Relaxed surfaces of InRhB2O6 (R-3)

Miller indices refer to the conventional cell with roughly a = 4.7 Å, c = 14.9 Å. A slab's termination, or an adsorbate's site, needn't be the most stable one. Unless it was free, the lattice is the bulk crystal's, which may come from another functional.

A (10-14) slab with CO added as an adsorbate (12 B, 1 C, 6 In, 37 O and 6 Rh atoms), relaxed in r2SCAN with the first 20 atoms held:
62
Lattice="4.7453 7.4246 0 -4.7453 7.4246 0 0 0 21.5995" pbc="T T F"
O -0.756 6.721 5.95
O 3.989 6.722 5.949
O 0.704 2.949 6.054
O 0.703 10.373 6.055
B -0.106 0.203 6.702
O -1.414 3.848 6.71
B -0.106 7.627 6.702
O -3.451 7.674 6.706
O 1.294 7.674 6.707
O -1.414 11.273 6.71
B -0.015 3.824 6.78
Rh -2.439 9.474 6.802
Rh 2.306 9.473 6.802
B -0.015 11.249 6.78
In -2.363 5.798 6.868
In 2.383 5.798 6.867
O 0.616 4.782 7.597
O -0.775 8.486 7.575
O 3.971 8.487 7.575
O 0.616 12.206 7.596
O 1.732 9.784 8.646
O -3.017 9.769 8.65
O -1.654 6.041 8.881
O 3.084 6.025 8.877
B -2.354 10.701 9.422
B 2.395 10.714 9.423
O -0.989 3.295 9.512
Rh 0.001 5.08 9.542
In 0.008 8.78 9.547
O -0.99 10.703 9.521
Rh -0.007 12.498 9.545
In -0.028 1.352 9.556
O -3.761 6.861 9.581
O 0.993 6.867 9.574
B -2.4 6.866 9.67
B 2.367 6.884 9.667
O 1.648 4.107 10.211
O 1.647 11.532 10.218
O 2.999 7.813 10.446
O -1.737 7.797 10.452
O 0.763 1.668 11.531
O -0.626 5.365 11.496
O -0.638 12.799 11.498
O 0.762 9.082 11.557
In 2.35 4.349 12.212
In -2.397 4.362 12.22
B -0.01 6.321 12.318
Rh -2.324 8.102 12.295
B 0 13.752 12.308
O -1.306 2.494 12.397
B 0.099 2.53 12.401
O -3.346 6.307 12.368
O 1.392 6.301 12.374
Rh 2.397 8.111 12.406
O -1.312 9.903 12.397
B 0.083 9.963 12.401
O -0.731 7.183 13.055
O 4.06 7.201 13.067
O 0.726 10.884 13.142
O 0.748 3.44 13.151
C 1.898 8.354 14.158
O 1.635 8.454 15.256

A (10-14) slab with H2O added as an adsorbate (12 B, 2 H, 6 In, 37 O and 6 Rh atoms), relaxed in r2SCAN with the first 20 atoms held:
63
Lattice="4.7453 7.4246 0 -4.7453 7.4246 0 0 0 21.5995" pbc="T T F"
O -0.756 6.721 5.95
O 3.989 6.722 5.949
O 0.704 2.949 6.054
O 0.703 10.373 6.055
B -0.106 0.203 6.702
O -1.414 3.848 6.71
B -0.106 7.627 6.702
O -3.451 7.674 6.706
O 1.294 7.674 6.707
O -1.414 11.273 6.71
B -0.015 3.824 6.78
Rh -2.439 9.474 6.802
Rh 2.306 9.473 6.802
B -0.015 11.249 6.78
In -2.363 5.798 6.868
In 2.383 5.798 6.867
O 0.616 4.782 7.597
O -0.775 8.486 7.575
O 3.971 8.487 7.575
O 0.616 12.206 7.596
O -3.023 9.795 8.646
O 1.731 9.778 8.658
O -1.669 6.028 8.883
O 3.093 6.042 8.88
B -2.355 10.71 9.43
In -0.023 1.377 9.539
O -1.001 3.289 9.532
O -0.994 10.717 9.524
B 2.38 10.711 9.454
Rh 0.014 12.502 9.537
Rh -0.017 5.081 9.562
O -3.773 6.87 9.571
O 0.984 6.854 9.606
In -0.003 8.776 9.554
B -2.407 6.872 9.659
B 2.344 6.859 9.674
O 1.636 4.095 10.244
O 1.637 11.522 10.256
O -1.77 7.841 10.399
O 2.992 7.776 10.483
O 0.735 1.683 11.534
O -0.659 5.305 11.455
O 0.718 9.062 11.545
O -0.574 12.829 11.464
In 2.471 4.402 12.158
In -2.344 4.343 12.335
Rh 2.312 7.941 12.323
Rh -2.292 8.107 12.267
B 0.044 13.765 12.305
O -3.321 6.33 12.383
O -1.339 9.953 12.377
B 0.086 9.959 12.395
O -1.419 2.275 12.466
B -0.069 2.045 12.566
B -0.167 6.02 12.666
O 1.35 6.075 12.664
O 4.011 7.168 13.045
O -0.691 7.285 12.999
O 0.722 10.869 13.143
O 0.639 2.407 13.73
O -0.716 5.046 13.761
H -0.127 4.296 13.91
H 0.114 2.284 14.529

A (10-14) slab with H2O added as an adsorbate (12 B, 2 H, 6 In, 37 O and 6 Rh atoms), relaxed in r2SCAN with the first 20 atoms held:
63
Lattice="4.7453 7.4246 0 -4.7453 7.4246 0 0 0 21.5995" pbc="T T F"
O -0.756 6.721 5.95
O 3.989 6.722 5.949
O 0.704 2.949 6.054
O 0.703 10.373 6.055
B -0.106 0.203 6.702
O -1.414 3.848 6.71
B -0.106 7.627 6.702
O -3.451 7.674 6.706
O 1.294 7.674 6.707
O -1.414 11.273 6.71
B -0.015 3.824 6.78
Rh -2.439 9.474 6.802
Rh 2.306 9.473 6.802
B -0.015 11.249 6.78
In -2.363 5.798 6.868
In 2.383 5.798 6.867
O 0.616 4.782 7.597
O -0.775 8.486 7.575
O 3.971 8.487 7.575
O 0.616 12.206 7.596
O -3.012 9.775 8.648
O 1.734 9.795 8.656
O -1.661 6.034 8.88
O 3.094 6.03 8.879
B -2.352 10.708 9.423
In -0.009 1.363 9.538
O -0.988 3.29 9.52
Rh -0.005 5.076 9.542
In 0.001 8.789 9.538
O -0.991 10.711 9.515
B 2.392 10.719 9.455
O -3.765 6.859 9.588
O 0.986 6.86 9.574
Rh 0.004 12.493 9.558
B -2.403 6.857 9.675
B 2.348 6.859 9.664
O 1.645 4.107 10.214
O 1.654 11.532 10.263
O -1.742 7.794 10.446
O 3.006 7.791 10.444
O 0.769 1.666 11.514
O -0.629 5.381 11.468
O 0.738 9.058 11.521
O -0.636 12.794 11.502
In 2.352 4.342 12.209
B 0.003 6.328 12.271
Rh -2.332 8.098 12.286
Rh 2.419 8.091 12.286
B -0.007 13.755 12.316
O -1.311 2.446 12.384
B 0.076 2.492 12.388
In -2.404 4.36 12.352
O -3.362 6.311 12.387
O 1.398 6.289 12.383
O -1.337 9.889 12.364
B 0.069 9.924 12.386
O -0.716 7.184 13.04
O 4.017 7.204 13.045
O 0.732 3.397 13.17
O 0.699 10.814 13.155
H -0.467 4.236 14.075
O -1.325 4.706 14.271
H -1.118 5.658 14.288

A (10-14) slab with H2O added as an adsorbate (12 B, 2 H, 6 In, 37 O and 6 Rh atoms), relaxed in r2SCAN with the first 20 atoms held:
63
Lattice="4.7453 7.4246 0 -4.7453 7.4246 0 0 0 21.5995" pbc="T T F"
O -0.756 6.721 5.95
O 3.989 6.722 5.949
O 0.704 2.949 6.054
O 0.703 10.373 6.055
B -0.106 0.203 6.702
O -1.414 3.848 6.71
B -0.106 7.627 6.702
O -3.451 7.674 6.706
O 1.294 7.674 6.707
O -1.414 11.273 6.71
B -0.015 3.824 6.78
Rh -2.439 9.474 6.802
Rh 2.306 9.473 6.802
B -0.015 11.249 6.78
In -2.363 5.798 6.868
In 2.383 5.798 6.867
O 0.616 4.782 7.597
O -0.775 8.486 7.575
O 3.971 8.487 7.575
O 0.616 12.206 7.596
O -3.012 9.785 8.647
O 1.73 9.768 8.651
O -1.661 6.013 8.874
O 3.094 6.048 8.882
B -2.348 10.712 9.425
B 2.39 10.703 9.424
In 0.003 1.355 9.539
O -0.993 3.281 9.518
Rh -0.006 5.07 9.548
O -0.987 10.719 9.512
Rh 0 12.506 9.543
O -3.747 6.867 9.575
O 0.986 6.858 9.591
In -0.016 8.779 9.557
B -2.375 6.874 9.662
B 2.346 6.864 9.679
O 1.65 4.109 10.22
O 1.643 11.528 10.214
O -1.718 7.796 10.431
O 3.007 7.793 10.465
O 0.742 1.678 11.524
O -0.619 5.345 11.513
O 0.757 9.085 11.544
O -0.641 12.804 11.496
In -2.407 4.366 12.218
In 2.342 4.358 12.219
B -0.011 6.326 12.325
Rh -2.348 8.105 12.324
Rh 2.414 8.105 12.307
B -0.005 13.742 12.314
O -1.321 2.488 12.411
B 0.072 2.536 12.383
O -3.358 6.302 12.369
O 1.396 6.304 12.398
O -1.316 9.92 12.4
B 0.084 9.956 12.408
O -0.724 7.191 13.054
O 4.034 7.187 13.076
O 0.747 3.4 13.186
O 0.741 10.867 13.153
H -3.991 7.957 14.144
O -3.119 8.406 14.226
H -3.336 9.364 14.227

A (10-14) slab (12 B, 6 In, 36 O and 6 Rh atoms), relaxed in r2SCAN with the first 20 atoms held:
60
Lattice="4.7453 7.4246 0 -4.7453 7.4246 0 0 0 21.5995" pbc="T T F"
O -0.756 6.721 5.95
O 3.989 6.722 5.949
O 0.704 2.949 6.054
O 0.703 10.373 6.055
B -0.106 0.203 6.702
O -1.414 3.848 6.71
B -0.106 7.627 6.702
O -3.451 7.674 6.706
O 1.294 7.674 6.707
O -1.414 11.273 6.71
B -0.015 3.824 6.78
Rh -2.439 9.474 6.802
Rh 2.306 9.473 6.802
B -0.015 11.249 6.78
In -2.363 5.798 6.868
In 2.383 5.798 6.867
O 0.616 4.782 7.597
O -0.775 8.486 7.575
O 3.971 8.487 7.575
O 0.616 12.206 7.596
O -3.013 9.778 8.648
O 1.732 9.777 8.648
O -1.659 6.034 8.881
O 3.088 6.036 8.881
B -2.353 10.71 9.425
B 2.392 10.71 9.424
In -0.004 1.36 9.547
O -0.991 3.287 9.514
Rh -0.004 5.073 9.548
In -0.004 8.785 9.548
O -0.99 10.711 9.513
Rh -0.005 12.498 9.548
O -3.764 6.86 9.583
O 0.982 6.859 9.582
B -2.402 6.861 9.672
B 2.344 6.861 9.671
O 1.65 4.111 10.215
O 1.648 11.534 10.216
O -1.741 7.794 10.448
O 3.003 7.796 10.447
O 0.765 1.661 11.52
O -0.624 5.363 11.501
O 0.765 9.084 11.521
O -0.626 12.79 11.5
In -2.393 4.348 12.229
In 2.353 4.349 12.229
B 0.006 6.322 12.317
Rh -2.315 8.098 12.294
Rh 2.431 8.098 12.294
B 0.007 13.747 12.317
O -1.303 2.472 12.392
B 0.098 2.518 12.394
O -3.34 6.299 12.385
O 1.405 6.3 12.387
O -1.304 9.897 12.389
B 0.096 9.944 12.393
O -0.713 7.198 13.041
O 4.033 7.198 13.042
O 0.749 3.422 13.148
O 0.746 10.849 13.147
